Relaxed structures: Pm-3m KMgH3(100) on P63/mmc MoSe2(0001)

6 cells of KMgH3(100) on 10 of MoSe2(0001), with [011] along [1-100]; the film is strained by +2.0% and −1.8% in the plane and +0.1% along its normal. The learned potential PET-MAD placed the film on the substrate, for up to three pairs of terminations. DFT then relaxed up to 6 Å on each side of the interface, with the rest of the substrate held and the rest of the film rigid, and the same atoms of each slab alone.

The interface (90 H, 30 K, 30 Mg, 40 Mo and 80 Se atoms), relaxed in r2SCAN+rVV10:
270
Lattice="0 5.733 0 -16.5498 0 0 0 0 60.48" pbc="T T F"
Se -14.89 0.955 7.311
Se -11.58 0.955 7.311
Se -8.27 0.955 7.311
Se -4.96 0.955 7.311
Se -1.65 0.955 7.311
Se -16.545 3.822 7.311
Se -13.235 3.822 7.311
Se -9.925 3.822 7.311
Se -6.615 3.822 7.311
Se -3.305 3.822 7.311
Mo -16.547 1.91 8.966
Mo -13.237 1.91 8.966
Mo -9.927 1.91 8.966
Mo -6.617 1.91 8.966
Mo -3.307 1.91 8.966
Mo -14.892 4.777 8.966
Mo -11.582 4.777 8.966
Mo -8.272 4.777 8.966
Mo -4.962 4.777 8.966
Mo -1.652 4.777 8.966
Se -14.892 0.954 10.615
Se -11.582 0.954 10.615
Se -8.273 0.954 10.615
Se -4.963 0.954 10.615
Se -1.653 0.954 10.615
Se -16.547 3.821 10.615
Se -13.237 3.821 10.615
Se -9.928 3.821 10.615
Se -6.617 3.821 10.615
Se -3.308 3.821 10.615
Se -13.24 1.911 13.9
Se -9.93 1.911 13.9
Se -6.62 1.911 13.9
Se -3.31 1.911 13.9
Se 0 1.911 13.9
Se -14.895 4.777 13.9
Se -11.585 4.777 13.9
Se -8.275 4.777 13.9
Se -4.965 4.777 13.9
Se -1.655 4.777 13.9
Mo -14.895 0.956 15.559
Mo -11.585 0.956 15.559
Mo -8.275 0.956 15.559
Mo -4.965 0.956 15.559
Mo -1.655 0.956 15.559
Mo -13.24 3.822 15.559
Mo -9.93 3.822 15.559
Mo -6.62 3.822 15.559
Mo -3.31 3.822 15.559
Mo 0 3.822 15.559
Se -13.24 1.911 17.218
Se -9.93 1.911 17.218
Se -6.62 1.911 17.218
Se -3.31 1.911 17.218
Se 0 1.911 17.218
Se -14.895 4.777 17.218
Se -11.585 4.777 17.218
Se -8.275 4.777 17.218
Se -4.965 4.777 17.218
Se -1.655 4.777 17.218
Se -14.895 0.956 20.463
Se -11.585 0.956 20.463
Se -8.275 0.956 20.463
Se -4.965 0.956 20.463
Se -1.655 0.956 20.463
Se -13.24 3.822 20.463
Se -9.93 3.822 20.463
Se -6.62 3.822 20.463
Se -3.31 3.822 20.463
Se 0 3.822 20.463
Mo -13.24 1.911 22.122
Mo -9.93 1.911 22.122
Mo -6.62 1.911 22.122
Mo -3.31 1.911 22.122
Mo 0 1.911 22.122
Mo -14.895 4.777 22.122
Mo -11.585 4.777 22.122
Mo -8.275 4.777 22.122
Mo -4.965 4.777 22.122
Mo -1.655 4.777 22.122
Se -14.895 0.956 23.781
Se -11.585 0.956 23.781
Se -8.275 0.956 23.781
Se -4.965 0.956 23.781
Se -1.655 0.956 23.781
Se -13.24 3.822 23.781
Se -9.93 3.822 23.781
Se -6.62 3.822 23.781
Se -3.31 3.822 23.781
Se 0 3.822 23.781
Se -16.545 1.903 27.024
Se -13.235 1.906 27.023
Se -9.923 1.903 27.024
Se -6.617 1.903 27.023
Se -3.304 1.905 27.022
Se -14.89 4.765 27.026
Se -11.579 4.763 27.025
Se -8.27 4.763 27.028
Se -4.96 4.762 27.024
Se -1.649 4.765 27.027
Mo -14.891 0.945 28.675
Mo -11.578 0.942 28.672
Mo -8.27 0.947 28.677
Mo -4.961 0.941 28.669
Mo -1.65 0.946 28.676
Mo -16.544 3.811 28.686
Mo -13.234 3.817 28.688
Mo -9.928 3.81 28.688
Mo -6.612 3.81 28.688
Mo -3.306 3.815 28.687
Se -16.544 1.895 30.344
Se -13.23 1.907 30.323
Se -9.928 1.895 30.342
Se -6.608 1.896 30.338
Se -3.313 1.904 30.326
Se -14.891 4.768 30.34
Se -11.582 4.772 30.348
Se -8.271 4.759 30.326
Se -4.958 4.773 30.348
Se -1.647 4.764 30.334
H -13.611 3.345 33.168
H -8.104 3.324 33.158
H -2.568 3.338 33.166
K -13.615 0.44 33.268
K -8.101 0.523 33.254
K -2.566 0.468 33.267
Mg -13.61 3.328 35.059
Mg -2.576 3.336 35.058
Mg -8.095 3.352 35.052
H -14.99 1.811 35.192
H -12.23 1.815 35.187
H -9.479 1.83 35.194
H -6.709 1.832 35.186
H -3.957 1.821 35.189
H -1.193 1.817 35.194
H -14.995 4.845 35.197
H -12.226 4.848 35.197
H -9.475 4.864 35.181
H -6.715 4.865 35.176
H -3.959 4.855 35.192
H -1.193 4.851 35.193
Mg -16.368 0.466 35.429
Mg -10.853 0.472 35.424
Mg -5.336 0.475 35.42
K -5.336 3.34 37.149
K -13.61 0.467 37.212
K -8.093 0.476 37.208
K -2.578 0.47 37.211
K -16.368 3.334 37.153
H -13.61 3.332 37.157
K -10.851 3.338 37.151
H -8.093 3.345 37.153
H -2.577 3.336 37.156
H -16.368 0.469 37.287
H -10.85 0.471 37.285
H -5.338 0.472 37.282
Mg -16.368 0.471 39.205
Mg -10.852 0.471 39.205
Mg -5.335 0.471 39.205
H -14.989 1.904 39.205
H -12.231 1.904 39.205
H -9.473 1.904 39.205
H -6.714 1.904 39.205
H -3.956 1.904 39.205
H -1.198 1.904 39.205
Mg -13.61 3.337 39.205
Mg -8.093 3.337 39.205
Mg -2.577 3.337 39.205
H -14.989 4.771 39.205
H -12.231 4.771 39.205
H -9.473 4.771 39.205
H -6.714 4.771 39.205
H -3.956 4.771 39.205
H -1.198 4.771 39.205
H -16.368 0.471 41.194
K -13.61 0.471 41.194
H -10.852 0.471 41.194
K -8.093 0.471 41.194
H -5.335 0.471 41.194
K -2.577 0.471 41.194
K -16.368 3.337 41.194
H -13.61 3.337 41.194
K -10.852 3.337 41.194
H -8.093 3.337 41.194
K -5.335 3.337 41.194
H -2.577 3.337 41.194
Mg -16.368 0.471 43.183
Mg -10.852 0.471 43.183
Mg -5.335 0.471 43.183
H -14.989 1.904 43.183
H -12.231 1.904 43.183
H -9.473 1.904 43.183
H -6.714 1.904 43.183
H -3.956 1.904 43.183
H -1.198 1.904 43.183
Mg -13.61 3.337 43.183
Mg -8.093 3.337 43.183
Mg -2.577 3.337 43.183
H -14.989 4.771 43.183
H -12.231 4.771 43.183
H -9.473 4.771 43.183
H -6.714 4.771 43.183
H -3.956 4.771 43.183
H -1.198 4.771 43.183
H -16.368 0.471 45.172
K -13.61 0.471 45.172
H -10.852 0.471 45.172
K -8.093 0.471 45.172
H -5.335 0.471 45.172
K -2.577 0.471 45.172
K -16.368 3.337 45.172
H -13.61 3.337 45.172
K -10.852 3.337 45.172
H -8.093 3.337 45.172
K -5.335 3.337 45.172
H -2.577 3.337 45.172
Mg -16.368 0.471 47.161
Mg -10.852 0.471 47.161
Mg -5.335 0.471 47.161
H -14.989 1.904 47.161
H -12.231 1.904 47.161
H -9.473 1.904 47.161
H -6.714 1.904 47.161
H -3.956 1.904 47.161
H -1.198 1.904 47.161
Mg -13.61 3.337 47.161
Mg -8.093 3.337 47.161
Mg -2.577 3.337 47.161
H -14.989 4.771 47.161
H -12.231 4.771 47.161
H -9.473 4.771 47.161
H -6.714 4.771 47.161
H -3.956 4.771 47.161
H -1.198 4.771 47.161
H -13.612 3.339 49.067
H -8.095 3.339 49.067
H -2.578 3.339 49.067
H -16.37 0.471 49.195
K -13.614 0.469 49.2
H -10.853 0.471 49.195
K -8.097 0.469 49.2
H -5.337 0.471 49.195
K -2.58 0.469 49.2
K -16.369 3.337 49.15
K -10.852 3.337 49.15
K -5.336 3.337 49.15
Mg -13.61 3.333 50.92
Mg -8.094 3.333 50.92
Mg -2.577 3.333 50.92
H -14.988 1.99 51.138
H -12.242 1.989 51.146
H -9.472 1.99 51.138
H -6.725 1.989 51.146
H -3.955 1.99 51.138
H -1.208 1.989 51.146
H -14.983 4.68 51.145
H -12.237 4.679 51.139
H -9.467 4.68 51.145
H -6.721 4.679 51.139
H -3.95 4.68 51.145
H -1.204 4.679 51.139
Mg -16.369 0.467 51.307
Mg -10.852 0.467 51.307
Mg -5.336 0.467 51.307
K -16.369 3.333 53.103
K -10.853 3.333 53.103
K -5.336 3.333 53.103
H -16.382 0.464 53.179
H -10.865 0.464 53.179
H -5.348 0.464 53.179

The strained slab of Pm-3m KMgH3(100) alone (90 H, 30 K and 30 Mg atoms), relaxed in r2SCAN+rVV10:
150
Lattice="0 5.733 0 -16.5498 0 0 0 0 33.6" pbc="T T F"
H -13.618 3.331 6.787
H -8.095 3.33 6.787
H -2.586 3.331 6.786
K -13.61 0.467 6.867
K -8.093 0.465 6.867
K -2.577 0.466 6.867
Mg -13.609 3.333 8.669
Mg -8.092 3.331 8.669
Mg -2.576 3.332 8.668
H -14.991 1.811 8.815
H -12.226 1.811 8.813
H -9.474 1.809 8.815
H -6.709 1.809 8.812
H -3.958 1.81 8.814
H -1.192 1.81 8.811
H -14.993 4.855 8.811
H -12.228 4.856 8.814
H -9.476 4.854 8.812
H -6.71 4.854 8.815
H -3.96 4.854 8.811
H -1.195 4.855 8.815
Mg -16.367 0.466 9.06
Mg -10.851 0.466 9.06
Mg -5.334 0.465 9.06
K -13.609 0.469 10.831
K -8.092 0.468 10.831
K -2.576 0.47 10.832
K -16.368 3.333 10.775
H -13.608 3.334 10.774
K -10.851 3.333 10.774
H -8.092 3.333 10.774
K -5.333 3.33 10.774
H -2.575 3.333 10.774
H -16.367 0.468 10.911
H -10.851 0.468 10.911
H -5.333 0.469 10.911
Mg -16.366 0.468 12.822
Mg -10.849 0.468 12.822
Mg -5.332 0.468 12.822
H -14.987 1.901 12.822
H -12.228 1.901 12.822
H -9.47 1.901 12.822
H -6.712 1.901 12.822
H -3.953 1.901 12.822
H -1.195 1.901 12.822
Mg -13.607 3.335 12.822
Mg -8.091 3.335 12.822
Mg -2.574 3.335 12.822
H -14.987 4.768 12.822
H -12.228 4.768 12.822
H -9.47 4.768 12.822
H -6.712 4.768 12.822
H -3.953 4.768 12.822
H -1.195 4.768 12.822
H -16.366 0.468 14.81
K -13.607 0.468 14.81
H -10.849 0.468 14.81
K -8.091 0.468 14.81
H -5.332 0.468 14.81
K -2.574 0.468 14.81
K -16.366 3.335 14.81
H -13.607 3.335 14.81
K -10.849 3.335 14.81
H -8.091 3.335 14.81
K -5.332 3.335 14.81
H -2.574 3.335 14.81
Mg -16.366 0.468 16.799
Mg -10.849 0.468 16.799
Mg -5.332 0.468 16.799
H -14.987 1.901 16.799
H -12.228 1.901 16.799
H -9.47 1.901 16.799
H -6.712 1.901 16.799
H -3.953 1.901 16.799
H -1.195 1.901 16.799
Mg -13.607 3.335 16.799
Mg -8.091 3.335 16.799
Mg -2.574 3.335 16.799
H -14.987 4.768 16.799
H -12.228 4.768 16.799
H -9.47 4.768 16.799
H -6.712 4.768 16.799
H -3.953 4.768 16.799
H -1.195 4.768 16.799
H -16.366 0.468 18.788
K -13.607 0.468 18.788
H -10.849 0.468 18.788
K -8.091 0.468 18.788
H -5.332 0.468 18.788
K -2.574 0.468 18.788
K -16.366 3.335 18.788
H -13.607 3.335 18.788
K -10.849 3.335 18.788
H -8.091 3.335 18.788
K -5.332 3.335 18.788
H -2.574 3.335 18.788
Mg -16.366 0.468 20.777
Mg -10.849 0.468 20.777
Mg -5.332 0.468 20.777
H -14.987 1.901 20.777
H -12.228 1.901 20.777
H -9.47 1.901 20.777
H -6.712 1.901 20.777
H -3.953 1.901 20.777
H -1.195 1.901 20.777
Mg -13.607 3.335 20.777
Mg -8.091 3.335 20.777
Mg -2.574 3.335 20.777
H -14.987 4.768 20.777
H -12.228 4.768 20.777
H -9.47 4.768 20.777
H -6.712 4.768 20.777
H -3.953 4.768 20.777
H -1.195 4.768 20.777
H -13.609 3.336 22.683
H -8.092 3.336 22.683
H -2.576 3.336 22.683
H -16.367 0.468 22.811
K -13.611 0.466 22.816
H -10.851 0.468 22.811
K -8.094 0.466 22.816
H -5.334 0.468 22.811
K -2.578 0.466 22.816
K -16.366 3.334 22.766
K -10.85 3.334 22.766
K -5.333 3.334 22.766
Mg -13.608 3.33 24.537
Mg -8.091 3.33 24.537
Mg -2.574 3.33 24.537
H -14.986 1.988 24.754
H -12.239 1.987 24.762
H -9.469 1.988 24.754
H -6.722 1.987 24.762
H -3.953 1.988 24.754
H -1.206 1.987 24.762
H -14.981 4.677 24.762
H -12.235 4.676 24.756
H -9.464 4.677 24.762
H -6.718 4.676 24.756
H -3.947 4.677 24.762
H -1.202 4.676 24.756
Mg -16.366 0.464 24.924
Mg -10.85 0.464 24.924
Mg -5.333 0.464 24.924
K -16.367 3.33 26.719
K -10.85 3.33 26.719
K -5.333 3.33 26.719
H -16.379 0.461 26.795
H -10.863 0.461 26.795
H -5.346 0.461 26.795
